Relaxed point defects in InScAgO4Au (P21/m)

Each is one defect in a periodic cell, named by the atoms that it adds and removes. Nearby atoms may have rearranged, and its site needn't be the most stable one. Unless it was free, the lattice is the bulk crystal's, which may come from another functional.

O in place of one Ag atom (Ag11Au12In12O49Sc12, charge -1), loosely relaxed in r2SCAN:
96
Lattice="-11.2567 0 0.0068 -5.6283 9.7817 0.0034 0.0075 0 -12.4334" pbc="T T T"
In -9.79 0.81 -12.381
In -4.196 0.81 -12.419
In -7.058 2.409 -12.401
In -4.201 4.063 -12.42
In -9.829 7.337 -12.42
In -12.687 8.991 -12.398
O -7.94 0.809 -11.38
O -2.308 0.81 -11.385
O -13.571 4.068 -11.376
O -7.956 4.082 -11.369
O -13.584 7.318 -11.365
O -7.945 7.334 -11.38
O -5.14 2.441 -11.323
O -10.805 2.455 -11.343
O -10.789 5.7 -11.337
O -5.161 5.701 -11.339
O -5.178 8.948 -11.348
O -10.769 8.958 -11.321
Ag -2.284 0.817 -9.273
Au -10.883 2.504 -9.3
Au -5.136 2.453 -9.279
Ag -13.553 4.065 -9.265
Ag -7.937 4.101 -9.27
Au -10.795 5.711 -9.289
Au -5.166 5.7 -9.29
Ag -13.557 7.304 -9.266
Ag -7.933 7.345 -9.269
Au -5.248 8.91 -9.304
Au -10.765 8.954 -9.277
O -8.791 0.896 -8.228
O -10.883 2.523 -7.268
O -10.789 5.715 -7.255
O -5.16 5.701 -7.256
O -5.237 8.899 -7.271
O -7.687 0.807 -7.216
O -2.304 0.817 -7.177
O -5.141 2.476 -7.25
O -13.564 4.08 -7.167
O -7.915 4.086 -7.183
O -13.545 7.331 -7.179
O -7.933 7.335 -7.17
O -10.771 8.937 -7.247
Sc -9.778 0.819 -6.447
Sc -4.185 0.815 -6.282
Sc -9.816 4.067 -6.263
Sc -15.444 7.346 -6.252
Sc -1.405 2.44 -6.168
Sc -7.003 2.5 -6.159
Sc -4.169 4.085 -6.239
Sc -12.663 5.695 -6.205
Sc -7.034 5.718 -6.206
Sc -9.796 7.33 -6.237
Sc -7.031 8.975 -6.171
Sc -12.632 8.91 -6.148
O -8.915 2.425 -5.316
O -14.545 8.986 -5.306
O -11.653 0.816 -5.211
O -6.059 0.816 -5.2
O -3.304 2.44 -5.246
O -11.679 4.089 -5.171
O -6.044 4.1 -5.162
O -14.54 5.719 -5.243
O -8.913 5.694 -5.249
O -11.672 7.309 -5.158
O -6.052 7.327 -5.176
O -8.929 8.973 -5.243
Au -11.654 0.809 -3.175
Au -6.057 0.811 -3.163
Ag -8.952 2.42 -3.209
Ag -3.32 2.434 -3.167
Au -11.693 4.083 -3.15
Ag -8.937 5.696 -3.167
Ag -3.307 5.704 -3.168
Au -6.064 7.318 -3.154
Ag -14.584 8.981 -3.202
Ag -8.946 8.971 -3.165
Au -6.067 4.065 -3.131
Au -11.697 7.335 -3.128
O -11.682 0.809 -1.12
O -6.058 0.809 -1.121
O -3.294 2.438 -1.076
O -8.937 2.456 -1.1
O -6.096 4.045 -1.088
O -11.718 4.085 -1.111
O -8.934 5.709 -1.073
O -3.306 5.69 -1.074
O -6.092 7.315 -1.115
O -11.726 7.356 -1.086
O -14.567 8.943 -1.095
O -8.924 8.963 -1.074
In -1.409 2.436 -0.036
In -9.834 4.066 -0.001
In -12.679 5.706 -0.01
In -7.051 5.694 -0.013
In -15.464 7.333 0.003
In -7.039 8.964 -0.033

O in place of one Sc atom (Ag12Au12In12O49Sc11, charge +1), loosely relaxed in r2SCAN:
96
Lattice="-11.2567 0 0.0068 -5.6283 9.7817 0.0034 0.0075 0 -12.4334" pbc="T T T"
In -4.222 0.814 -12.417
In -9.859 4.09 -12.391
In -4.226 4.078 -12.423
In -9.851 7.339 -12.423
In -4.234 7.329 -12.387
O -7.996 0.82 -11.446
O -2.346 0.821 -11.36
O -7.963 4.073 -11.361
O -2.352 4.075 -11.359
O -13.593 7.339 -11.353
O -7.98 7.341 -11.361
O -5.188 2.445 -11.333
O -10.828 2.456 -11.339
O -10.819 5.719 -11.32
O -5.19 5.697 -11.32
O -10.822 8.962 -11.328
O -5.19 8.974 -11.339
Ag -7.786 0.861 -9.436
Ag -2.272 0.812 -9.283
Au -5.155 2.46 -9.275
Au -10.906 2.603 -9.301
Ag -7.913 4.074 -9.265
Ag -2.359 4.071 -9.262
Au -10.816 5.725 -9.268
Au -5.196 5.689 -9.268
Ag -13.537 7.326 -9.261
Ag -7.957 7.346 -9.259
Au -10.815 8.925 -9.273
Au -5.244 8.851 -9.295
O -7.341 0.831 -7.496
O -5.144 2.465 -7.262
O -10.937 2.708 -7.347
O -10.81 5.747 -7.255
O -5.177 5.671 -7.254
O -5.291 8.725 -7.336
O -10.78 8.934 -7.26
O -2.313 0.815 -7.24
O -7.942 4.048 -7.204
O -13.599 4.09 -7.197
O -7.956 7.319 -7.192
O -13.568 7.356 -7.206
O -8.486 0.76 -6.595
Sc -4.193 0.814 -6.266
Sc -12.616 2.411 -6.192
Sc -9.838 4.049 -6.24
Sc -4.198 4.056 -6.238
Sc -12.69 5.7 -6.218
Sc -7.059 5.702 -6.219
Sc -9.805 7.345 -6.233
Sc -15.465 7.365 -6.236
Sc -6.985 8.995 -6.195
Sc -7.128 2.437 -6.084
Sc -12.716 8.952 -6.1
O -6.032 0.806 -5.155
O -3.313 2.434 -5.248
O -6.071 4.072 -5.164
O -8.921 5.737 -5.243
O -3.291 5.661 -5.242
O -11.687 7.311 -5.16
O -6.084 7.308 -5.152
O -8.94 8.971 -5.248
O -0.714 0.817 -5.084
O -11.724 4.096 -5.149
O -8.827 2.788 -5.03
O -14.406 8.591 -5.009
Ag -3.344 2.442 -3.184
Au -6.079 4.1 -3.155
Ag -8.958 5.747 -3.175
Ag -3.312 5.667 -3.178
Au -11.716 7.316 -3.152
Ag -8.903 8.971 -3.18
Au -6.054 0.791 -3.147
Au -0.613 0.83 -3.13
Ag -8.892 2.741 -3.074
Au -11.726 4.092 -3.143
Au -6.088 7.318 -3.143
Ag -14.507 8.648 -3.061
O -6.1 0.811 -1.105
O -0.502 0.822 -1.092
O -3.331 2.45 -1.084
O -8.966 2.466 -1.054
O -11.746 4.088 -1.098
O -6.108 4.091 -1.109
O -8.959 5.706 -1.072
O -3.329 5.715 -1.074
O -11.741 7.329 -1.108
O -6.109 7.333 -1.096
O -8.954 8.969 -1.077
O -14.594 8.953 -1.045
In -9.893 0.822 -0.009
In -7.064 2.458 -0.038
In -1.453 2.453 -0.021
In -12.705 5.706 -0.001
In -7.079 5.713 -0.004
In -12.694 8.958 -0.026
In -7.078 8.964 -0.011

O in place of one Sc atom (Ag12Au12In12O49Sc11, charge -1, atomic moments summing to 1.9 μB), loosely relaxed in r2SCAN:
96
Lattice="-11.2567 0 0.0068 -5.6283 9.7817 0.0034 0.0075 0 -12.4334" pbc="T T T"
In -9.856 0.77 -12.37
In -7.039 2.423 -12.415
In -9.85 4.063 -12.387
In -4.216 7.309 -12.421
O -7.947 0.768 -11.367
O -2.341 0.796 -11.375
O -10.829 2.425 -11.361
O -7.95 4.066 -11.364
O -2.335 4.05 -11.376
O -13.583 7.314 -11.373
O -7.968 7.312 -11.369
O -5.157 2.423 -11.337
O -10.813 5.7 -11.333
O -5.171 5.678 -11.335
O -10.807 8.939 -11.337
O -5.184 8.925 -11.334
Ag -7.717 0.707 -9.329
Ag -2.31 0.803 -9.282
Au -5.15 2.435 -9.286
Au -10.968 2.583 -9.345
Ag -7.909 4.112 -9.28
Ag -2.364 4.064 -9.261
Au -10.82 5.712 -9.281
Au -5.176 5.683 -9.274
Ag -13.567 7.306 -9.276
Ag -7.951 7.328 -9.258
Au -5.234 8.848 -9.286
Au -10.795 8.92 -9.277
O -7.587 0.72 -7.369
O -11.074 2.748 -7.417
O -5.16 2.443 -7.274
O -10.807 5.715 -7.269
O -5.186 5.673 -7.258
O -5.296 8.738 -7.327
O -10.759 8.931 -7.267
O -2.341 0.804 -7.227
O -7.93 4.096 -7.229
O -2.36 4.087 -7.19
O -13.571 7.3 -7.219
O -7.955 7.312 -7.186
Sc -7.095 2.38 -6.3
Sc -9.844 4.01 -6.315
Sc -4.202 0.795 -6.238
Sc -1.392 2.401 -6.182
Sc -4.208 4.074 -6.236
Sc -12.692 5.686 -6.204
Sc -7.058 5.696 -6.179
Sc -9.812 7.324 -6.236
Sc -15.453 7.393 -6.223
Sc -12.727 8.956 -6.172
Sc -6.994 8.989 -6.206
O -9.164 2.039 -5.811
O -3.336 2.434 -5.254
O -8.938 5.723 -5.255
O -6.088 0.818 -5.168
O -11.685 4.064 -5.161
O -6.042 4.079 -5.18
O -3.294 5.676 -5.246
O -11.682 7.293 -5.183
O -6.084 7.318 -5.152
O -8.956 8.955 -5.249
O -0.756 0.802 -5.071
O -14.42 8.722 -5.128
O -8.575 3.028 -4.88
Au -6.079 0.807 -3.156
Ag -3.345 2.419 -3.188
Au -11.695 4.065 -3.152
Au -6.054 4.068 -3.165
Ag -8.966 5.722 -3.179
Ag -3.32 5.693 -3.182
Au -11.703 7.298 -3.171
Ag -8.935 8.943 -3.179
Au -0.572 0.795 -3.118
Au -6.088 7.311 -3.146
Ag -14.529 8.846 -3.134
Ag -8.871 2.584 -2.961
O -6.099 0.8 -1.1
O -0.463 0.782 -1.075
O -3.32 2.424 -1.086
O -6.1 4.048 -1.102
O -11.723 4.062 -1.103
O -8.947 5.672 -1.065
O -3.314 5.689 -1.078
O -11.726 7.309 -1.115
O -6.099 7.311 -1.098
O -14.581 8.95 -1.056
O -8.942 8.944 -1.073
O -8.952 2.398 -0.951
In -4.221 0.789 0
In -1.439 2.423 -0.045
In -4.218 4.059 -0.001
In -12.693 5.681 -0.02
In -7.058 5.688 -0.021
In -9.847 7.315 0
In -12.686 8.937 -0.04
In -7.065 8.939 -0.012

O in place of one Sc atom (Ag12Au12In12O49Sc11, charge -3), loosely relaxed in r2SCAN:
96
Lattice="-11.2567 0 0.0068 -5.6283 9.7817 0.0034 0.0075 0 -12.4334" pbc="T T T"
In -4.198 0.843 -12.403
In -9.81 0.865 -12.416
In -12.668 2.475 -12.402
In -9.824 4.105 -12.414
In -4.198 4.098 -12.417
In -9.828 7.358 -12.414
In -12.66 8.991 -12.407
O -2.324 0.828 -11.362
O -7.942 0.853 -11.355
O -13.577 4.111 -11.352
O -7.94 4.104 -11.37
O -13.579 7.354 -11.36
O -7.943 7.362 -11.375
O -16.409 8.999 -11.444
O -10.774 2.479 -11.335
O -5.161 2.474 -11.327
O -10.784 5.734 -11.325
O -5.153 5.731 -11.342
O -10.783 8.988 -11.317
Au -5.265 8.803 -9.476
Ag -7.88 0.842 -9.26
Ag -2.292 0.823 -9.264
Au -5.147 2.463 -9.266
Au -10.839 2.552 -9.282
Ag -7.932 4.087 -9.27
Au -10.794 5.743 -9.26
Au -5.158 5.672 -9.273
Ag -13.561 7.344 -9.257
Ag -8.001 7.336 -9.254
Au -10.764 8.979 -9.256
Ag -13.568 4.113 -9.241
O -5.486 8.355 -7.58
O -7.652 0.815 -7.258
O -5.121 2.459 -7.256
O -10.93 2.717 -7.325
O -5.157 5.653 -7.26
O -2.286 0.812 -7.209
O -13.579 4.119 -7.172
O -7.931 4.082 -7.215
O -10.797 5.753 -7.248
O -13.574 7.347 -7.2
O -7.967 7.328 -7.181
O -10.731 8.965 -7.245
O -16.199 9.388 -6.634
Sc -4.159 0.833 -6.232
Sc -12.611 2.442 -6.194
Sc -7.104 2.405 -6.185
Sc -9.802 4.004 -6.205
Sc -4.187 4.091 -6.23
Sc -12.666 5.728 -6.192
Sc -7.037 5.708 -6.237
Sc -9.789 7.337 -6.217
Sc -12.681 9.012 -6.195
Sc -15.401 7.454 -6.115
Sc -6.966 9.037 -6.124
O -3.32 2.475 -5.255
O -6.048 4.102 -5.176
O -8.894 5.718 -5.243
O -3.282 5.707 -5.236
O -11.631 7.307 -5.167
O -6.085 7.295 -5.156
O -8.916 8.974 -5.235
O -6.007 0.827 -5.141
O -8.789 2.658 -5.139
O -11.7 4.114 -5.14
O -0.869 0.911 -4.978
O -14.232 8.649 -5.017
Ag -3.297 2.467 -3.173
Au -6.056 4.089 -3.162
Ag -14.537 5.708 -3.165
Ag -8.928 5.7 -3.172
Au -11.663 7.341 -3.151
Au -6.087 7.32 -3.15
Ag -8.945 8.998 -3.167
Au -6.027 0.833 -3.131
Au -0.619 0.879 -3.05
Ag -8.904 2.496 -3.139
Au -11.708 4.11 -3.13
Ag -14.437 8.92 -3.068
O -6.078 0.836 -1.072
O -8.917 2.478 -1.051
O -11.715 4.105 -1.071
O -6.078 4.096 -1.098
O -14.544 5.72 -1.058
O -8.926 5.729 -1.057
O -6.09 7.345 -1.102
O -11.711 7.366 -1.082
O -8.943 8.992 -1.054
O -11.705 0.861 -1.022
O -3.294 2.471 -1.044
O -14.537 9.01 -1.016
In -7.039 2.474 -0.008
In -12.669 5.734 0.001
In -7.041 5.725 -0.01
In -15.453 7.349 -0.016
In -7.058 8.991 -0.043

O in place of one Sc atom (Ag12Au12In12O49Sc11, charge -2, atomic moments summing to 0.9 μB), loosely relaxed in r2SCAN:
96
Lattice="-11.2567 0 0.0068 -5.6283 9.7817 0.0034 0.0075 0 -12.4334" pbc="T T T"
In -9.856 0.771 -12.36
In -7.04 2.424 -12.415
In -9.848 4.063 -12.388
In -4.215 7.31 -12.422
O -7.942 0.766 -11.365
O -2.342 0.796 -11.38
O -10.831 2.429 -11.36
O -7.95 4.068 -11.362
O -2.336 4.053 -11.382
O -13.582 7.313 -11.376
O -7.967 7.31 -11.373
O -5.161 2.421 -11.339
O -10.812 5.7 -11.335
O -5.171 5.677 -11.34
O -10.807 8.938 -11.341
O -5.183 8.925 -11.338
Ag -7.715 0.706 -9.324
Ag -2.318 0.805 -9.281
Au -5.159 2.433 -9.286
Au -10.967 2.582 -9.342
Ag -7.907 4.113 -9.278
Ag -2.362 4.063 -9.264
Au -10.816 5.71 -9.28
Au -5.172 5.675 -9.276
Ag -13.567 7.299 -9.276
Ag -7.941 7.329 -9.259
Au -10.79 8.918 -9.279
Au -5.228 8.868 -9.288
O -7.577 0.718 -7.364
O -11.08 2.752 -7.413
O -5.165 2.442 -7.275
O -10.805 5.712 -7.269
O -5.188 5.671 -7.26
O -5.298 8.737 -7.325
O -10.755 8.928 -7.269
O -2.342 0.804 -7.224
O -7.929 4.101 -7.228
O -2.362 4.091 -7.192
O -13.568 7.298 -7.22
O -7.954 7.311 -7.187
Sc -7.106 2.383 -6.291
Sc -9.839 3.999 -6.306
Sc -4.201 0.797 -6.243
Sc -1.395 2.398 -6.178
Sc -4.209 4.075 -6.238
Sc -12.692 5.685 -6.2
Sc -7.055 5.698 -6.177
Sc -9.81 7.323 -6.236
Sc -15.452 7.401 -6.226
Sc -12.729 8.956 -6.168
Sc -6.987 8.995 -6.208
O -9.162 2.043 -5.825
O -3.34 2.435 -5.261
O -8.937 5.724 -5.258
O -3.294 5.675 -5.251
O -8.958 8.956 -5.254
O -6.084 0.817 -5.167
O -11.687 4.065 -5.163
O -6.04 4.078 -5.186
O -11.677 7.293 -5.187
O -6.084 7.318 -5.154
O -0.762 0.803 -5.07
O -14.412 8.708 -5.129
O -8.576 3.024 -4.873
Au -6.074 0.807 -3.156
Ag -3.326 2.418 -3.19
Au -11.704 4.066 -3.152
Au -6.058 4.056 -3.169
Ag -8.958 5.707 -3.181
Ag -3.33 5.702 -3.183
Au -11.696 7.309 -3.173
Ag -8.925 8.948 -3.182
Au -0.564 0.793 -3.116
Au -6.094 7.308 -3.145
Ag -14.572 8.903 -3.137
Ag -8.888 2.544 -2.953
O -6.097 0.8 -1.097
O -0.459 0.783 -1.07
O -3.319 2.424 -1.08
O -6.102 4.043 -1.102
O -11.723 4.063 -1.096
O -8.947 5.672 -1.062
O -3.316 5.689 -1.075
O -11.725 7.312 -1.114
O -6.101 7.309 -1.092
O -8.941 8.942 -1.07
O -14.583 8.955 -1.049
O -8.953 2.394 -0.934
In -4.22 0.789 0
In -1.439 2.421 -0.046
In -4.222 4.056 -0.005
In -12.691 5.684 -0.026
In -7.057 5.683 -0.024
In -9.848 7.315 -0.003
In -12.686 8.936 -0.044
In -7.064 8.942 -0.012

O in place of one Au atom (Ag12Au11In12O49Sc12, charge -1), loosely relaxed in r2SCAN:
96
Lattice="-11.2567 0 0.0068 -5.6283 9.7817 0.0034 0.0075 0 -12.4334" pbc="T T T"
In -9.862 0.809 -12.412
In -9.85 4.062 -12.404
In -4.229 4.074 -12.396
In -9.858 7.33 -12.393
In -4.221 7.343 -12.41
O -2.38 0.813 -11.361
O -7.957 4.047 -11.371
O -13.591 4.091 -11.354
O -7.964 7.314 -11.357
O -13.585 7.358 -11.368
O -8.025 0.811 -11.321
O -10.836 2.439 -11.319
O -5.172 2.478 -11.267
O -10.815 5.687 -11.313
O -5.188 5.719 -11.318
O -10.8 8.928 -11.264
O -5.209 8.963 -11.322
Au -10.812 2.436 -9.277
Ag -13.558 4.091 -9.266
Ag -7.92 4.066 -9.274
Au -10.81 5.698 -9.27
Au -5.184 5.714 -9.275
Ag -13.549 7.345 -9.271
Ag -7.933 7.319 -9.269
Au -5.184 8.974 -9.28
Ag -7.963 0.813 -9.238
Ag -2.395 0.818 -9.248
Au -5.161 2.455 -9.225
Au -10.786 8.961 -9.221
O -10.771 2.435 -7.251
O -7.927 0.816 -7.151
O -5.153 2.433 -7.188
O -13.549 4.098 -7.192
O -7.937 4.091 -7.187
O -10.798 5.709 -7.243
O -5.171 5.705 -7.247
O -13.566 7.319 -7.184
O -7.923 7.314 -7.195
O -16.401 8.977 -7.247
O -10.779 8.981 -7.184
O -2.339 0.815 -7.15
Sc -9.807 0.814 -6.189
Sc -1.409 2.44 -6.229
Sc -7.05 2.482 -6.208
Sc -9.822 4.08 -6.24
Sc -4.169 4.072 -6.238
Sc -12.664 5.701 -6.166
Sc -7.036 5.71 -6.169
Sc -15.45 7.331 -6.235
Sc -9.798 7.34 -6.229
Sc -12.678 8.929 -6.21
Sc -7.039 8.971 -6.227
Sc -4.21 0.815 -6.006
O -11.684 0.814 -5.175
O -8.931 2.469 -5.239
O -3.208 2.534 -5.239
O -11.681 4.074 -5.177
O -6.061 4.078 -5.17
O -8.919 5.696 -5.243
O -3.29 5.715 -5.247
O -11.689 7.334 -5.166
O -6.055 7.337 -5.18
O -14.558 8.941 -5.237
O -8.836 8.879 -5.233
O -6.255 0.815 -5.145
O -5.13 0.815 -4.167
Ag -9.013 2.499 -3.154
Ag -8.953 5.703 -3.153
Ag -3.327 5.7 -3.157
Ag -14.645 8.906 -3.152
Au -11.711 0.809 -3.142
Ag -3.295 2.545 -3.148
Au -11.705 4.07 -3.142
Au -6.085 4.072 -3.14
Au -11.708 7.333 -3.138
Au -6.089 7.335 -3.144
Ag -8.916 8.864 -3.143
O -0.496 0.811 -1.098
O -8.972 2.44 -1.06
O -3.329 2.459 -1.051
O -11.74 4.068 -1.091
O -6.104 4.084 -1.098
O -8.962 5.697 -1.051
O -3.333 5.705 -1.054
O -11.73 7.32 -1.095
O -6.116 7.336 -1.094
O -14.6 8.962 -1.057
O -6.117 0.81 -1.012
O -8.957 8.945 -1.047
In -4.281 0.812 -0.008
In -7.055 2.402 -0.029
In -1.464 2.44 -0.004
In -12.7 5.713 -0.011
In -7.073 5.692 -0.014
In -12.684 9 -0.026
In -7.093 8.965 0.002

O in place of one In atom (Ag12Au12In11O49Sc12, charge +1), loosely relaxed in r2SCAN:
96
Lattice="-11.2567 0 0.0068 -5.6283 9.7817 0.0034 0.0075 0 -12.4334" pbc="T T T"
In -4.164 0.803 -12.427
In -9.829 3.982 -12.422
In -4.25 7.289 -12.284
In -12.614 8.972 -12.334
O -2.305 0.795 -11.354
O -7.943 4.046 -11.36
O -13.576 4.062 -11.373
O -7.932 7.315 -11.374
O -13.584 7.359 -11.36
O -7.849 0.779 -11.27
O -5.17 2.409 -11.342
O -10.831 2.552 -11.27
O -5.179 5.614 -11.291
O -10.789 5.711 -11.332
O -10.728 8.941 -11.292
O -5.236 8.787 -11.214
Ag -7.72 0.803 -9.257
Ag -2.256 0.821 -9.276
Au -5.179 2.439 -9.3
Au -10.829 2.534 -9.286
Ag -13.566 4.065 -9.275
Ag -7.951 4.082 -9.277
Au -10.816 5.716 -9.292
Au -5.184 5.672 -9.25
Ag -7.928 7.344 -9.274
Au -10.802 8.951 -9.257
Ag -13.556 7.347 -9.249
Au -5.223 8.868 -9.244
O -5.178 2.462 -7.263
O -10.821 5.736 -7.257
O -7.943 0.821 -7.196
O -2.333 0.826 -7.199
O -10.813 2.472 -7.25
O -13.59 4.104 -7.183
O -7.949 4.099 -7.194
O -5.177 5.728 -7.223
O -7.961 7.348 -7.179
O -13.592 7.365 -7.157
O -10.827 8.975 -7.232
O -5.183 8.962 -7.225
Sc -9.841 0.835 -6.274
Sc -9.838 4.094 -6.257
Sc -4.204 0.831 -6.237
Sc -7.049 2.466 -6.212
Sc -1.429 2.464 -6.218
Sc -4.203 4.092 -6.226
Sc -12.69 5.723 -6.183
Sc -7.057 5.722 -6.186
Sc -9.836 7.349 -6.223
Sc -15.465 7.353 -6.18
Sc -7.061 8.981 -6.194
Sc -12.69 8.982 -6.15
O -8.93 2.461 -5.262
O -11.71 0.838 -5.207
O -6.079 0.837 -5.171
O -3.305 2.454 -5.246
O -11.704 4.09 -5.186
O -6.084 4.082 -5.175
O -8.943 5.714 -5.239
O -3.305 5.714 -5.217
O -6.089 7.352 -5.157
O -14.576 9.012 -5.209
O -8.94 8.984 -5.236
O -11.71 7.347 -5.148
Au -0.552 0.82 -3.19
Ag -3.265 2.419 -3.16
Ag -8.808 2.634 -3.213
Au -11.696 4.076 -3.159
Ag -8.967 5.679 -3.156
Ag -8.918 8.993 -3.152
Au -6.084 0.786 -3.141
Au -6.072 4.062 -3.143
Ag -3.324 5.714 -3.134
Au -6.052 7.329 -3.13
Au -11.737 7.355 -3.122
Ag -14.755 9.297 -3.132
O -0.559 0.779 -1.214
O -8.841 2.529 -1.216
O -6.091 0.758 -1.098
O -3.263 2.428 -1.072
O -6.068 4.046 -1.105
O -11.718 4.078 -1.13
O -8.943 5.671 -1.07
O -6.045 7.305 -1.094
O -11.753 7.365 -1.082
O -8.916 8.941 -1.067
O -3.317 5.759 -1.04
O -14.685 9.171 -1
O -9.554 0.437 -0.276
In -12.585 2.391 0.003
In -7.102 2.395 -0.022
In -4.193 4.037 0
In -12.67 5.683 -0.007
In -7.057 5.67 -0.017
In -9.811 7.308 0.005
In -6.984 8.977 -0.009

O in place of one In atom (Ag12Au12In11O49Sc12, charge -1), loosely relaxed in r2SCAN:
96
Lattice="-11.2567 0 0.0068 -5.6283 9.7817 0.0034 0.0075 0 -12.4334" pbc="T T T"
In -4.144 0.819 -12.419
In -6.987 2.382 -12.304
In -9.869 4.001 -12.316
In -15.495 7.419 -12.316
In -12.614 9.035 -12.3
O -7.96 4.037 -11.384
O -13.563 4.113 -11.393
O -7.936 7.306 -11.398
O -13.588 7.382 -11.381
O -2.316 0.82 -11.347
O -10.862 2.53 -11.288
O -5.061 2.475 -11.289
O -10.808 5.734 -11.323
O -5.178 5.685 -11.328
O -10.688 8.942 -11.286
O -5.237 8.885 -11.291
O -7.641 0.818 -11.164
Ag -2.303 0.82 -9.268
Au -10.838 2.493 -9.29
Au -5.123 2.461 -9.251
Ag -7.935 4.036 -9.267
Ag -13.555 4.092 -9.281
Au -10.82 5.733 -9.277
Au -5.191 5.684 -9.281
Ag -7.924 7.327 -9.286
Ag -13.567 7.384 -9.263
Au -5.209 8.923 -9.294
Ag -7.829 0.815 -9.164
Au -10.747 8.952 -9.247
O -10.808 2.458 -7.253
O -5.178 8.955 -7.256
O -2.337 0.815 -7.185
O -5.187 2.447 -7.217
O -13.582 4.089 -7.179
O -7.94 4.07 -7.171
O -10.814 5.72 -7.241
O -5.185 5.693 -7.245
O -13.568 7.342 -7.166
O -7.955 7.323 -7.182
O -10.815 8.965 -7.214
O -7.933 0.815 -7.117
Sc -9.841 0.815 -6.275
Sc -9.833 4.075 -6.253
Sc -4.201 0.815 -6.225
Sc -1.422 2.445 -6.217
Sc -4.199 4.074 -6.228
Sc -12.684 5.707 -6.183
Sc -7.055 5.705 -6.186
Sc -15.461 7.337 -6.248
Sc -9.827 7.337 -6.223
Sc -7.05 8.966 -6.214
Sc -7.053 2.45 -6.149
Sc -12.681 8.962 -6.147
O -11.693 0.814 -5.242
O -3.296 2.449 -5.249
O -8.954 2.455 -5.247
O -11.702 4.076 -5.184
O -6.074 4.08 -5.153
O -8.936 5.7 -5.239
O -3.308 5.71 -5.243
O -6.074 7.335 -5.188
O -14.582 8.958 -5.242
O -8.924 8.962 -5.244
O -6.064 0.814 -5.145
O -11.702 7.33 -5.148
Au -0.599 0.816 -3.226
Ag -9.05 2.329 -3.169
Ag -3.289 2.443 -3.158
Au -11.681 4.083 -3.154
Ag -8.972 5.62 -3.153
Ag -3.345 5.78 -3.157
Au -6.05 7.332 -3.158
Ag -8.924 8.971 -3.154
Ag -14.666 9.082 -3.164
Au -6.046 0.817 -3.114
Au -6.104 4.043 -3.122
Au -11.731 7.365 -3.119
O -0.826 0.819 -1.269
O -6.031 0.817 -1.076
O -8.883 2.034 -1.069
O -3.314 2.496 -1.068
O -6.125 4.017 -1.079
O -11.681 4.099 -1.118
O -8.963 5.584 -1.052
O -6.054 7.32 -1.122
O -11.753 7.398 -1.077
O -8.943 8.921 -1.065
O -14.511 9.371 -1.064
O -14.592 5.83 -1.049
O -9.567 0.816 -0.597
In -12.628 2.416 -0.018
In -4.193 4.106 -0.002
In -12.682 5.73 -0.029
In -7.052 5.688 -0.032
In -9.821 7.312 0.001
In -7 9.004 -0.022

O in place of one In atom (Ag12Au12In11O49Sc12, charge -3), loosely relaxed in r2SCAN:
96
Lattice="-11.2567 0 0.0068 -5.6283 9.7817 0.0034 0.0075 0 -12.4334" pbc="T T T"
In -4.197 0.792 -12.415
In -9.828 3.96 -12.419
In -7.047 5.679 -12.421
O -16.162 9.299 -11.818
O -2.325 0.769 -11.353
O -2.328 4.055 -11.379
O -5.128 5.671 -11.361
O -13.593 7.289 -11.351
O -7.984 7.326 -11.399
O -5.153 2.434 -11.33
O -7.932 4.069 -11.335
O -10.787 5.688 -11.332
O -10.775 8.921 -11.335
O -7.698 0.785 -11.247
O -10.9 2.611 -11.228
O -5.577 8.322 -10.861
Ag -2.272 0.803 -9.276
Au -10.84 2.528 -9.253
Au -5.161 2.457 -9.3
Ag -13.553 4.089 -9.288
Ag -7.93 4.077 -9.265
Au -10.795 5.727 -9.299
Au -5.145 5.676 -9.315
Ag -13.593 7.341 -9.275
Ag -8.009 7.359 -9.295
Au -10.781 8.968 -9.304
Ag -7.873 0.83 -9.243
Au -5.308 8.792 -9.003
O -5.165 2.497 -7.256
O -10.787 5.757 -7.254
O -5.154 5.75 -7.261
O -10.782 9.012 -7.263
O -7.942 0.881 -7.164
O -2.308 0.85 -7.185
O -10.767 2.494 -7.21
O -13.563 4.135 -7.194
O -7.928 4.121 -7.18
O -13.564 7.379 -7.182
O -7.931 7.392 -7.181
O -16.402 9.055 -7.047
Sc -4.182 0.87 -6.258
Sc -4.182 4.124 -6.252
Sc -9.8 0.893 -6.16
Sc -12.661 2.497 -6.224
Sc -7.027 2.498 -6.183
Sc -9.811 4.129 -6.236
Sc -12.657 5.755 -6.2
Sc -7.033 5.754 -6.217
Sc -15.431 7.382 -6.199
Sc -9.81 7.384 -6.245
Sc -12.654 9.02 -6.224
Sc -7.046 9.025 -6.133
O -3.29 2.498 -5.271
O -8.911 5.759 -5.257
O -14.5 9.012 -5.26
O -8.94 9.017 -5.25
O -11.708 0.904 -5.216
O -6.044 0.858 -5.204
O -8.895 2.527 -5.228
O -11.692 4.133 -5.199
O -6.048 4.127 -5.187
O -14.535 5.744 -5.249
O -6.069 7.349 -5.18
O -11.679 7.383 -5.196
Au -6.033 0.828 -3.16
Au -0.608 0.884 -3.211
Ag -8.879 2.542 -3.152
Ag -3.3 2.452 -3.156
Au -11.707 4.105 -3.157
Ag -14.531 5.702 -3.159
Ag -8.937 5.684 -3.153
Au -6.091 7.306 -3.151
Ag -14.392 8.891 -3.229
Ag -8.952 9.004 -3.157
Au -6.062 4.079 -3.138
Au -11.672 7.337 -3.145
O -0.742 0.849 -1.262
O -14.335 8.71 -1.258
O -6.046 0.797 -1.132
O -3.309 2.427 -1.057
O -8.858 2.542 -1.139
O -6.092 4.044 -1.1
O -11.729 4.084 -1.127
O -3.296 5.648 -1.087
O -8.933 5.661 -1.061
O -11.692 7.303 -1.104
O -6.11 7.276 -1.122
O -8.951 8.937 -1.077
In -15.431 7.381 -0.096
In -7.001 9 -0.094
In -12.613 2.391 0.003
In -7.132 2.367 -0.01
In -4.209 4.041 -0.001
In -12.676 5.687 -0.011
In -9.838 7.302 -0.011
In -12.741 8.988 0.006
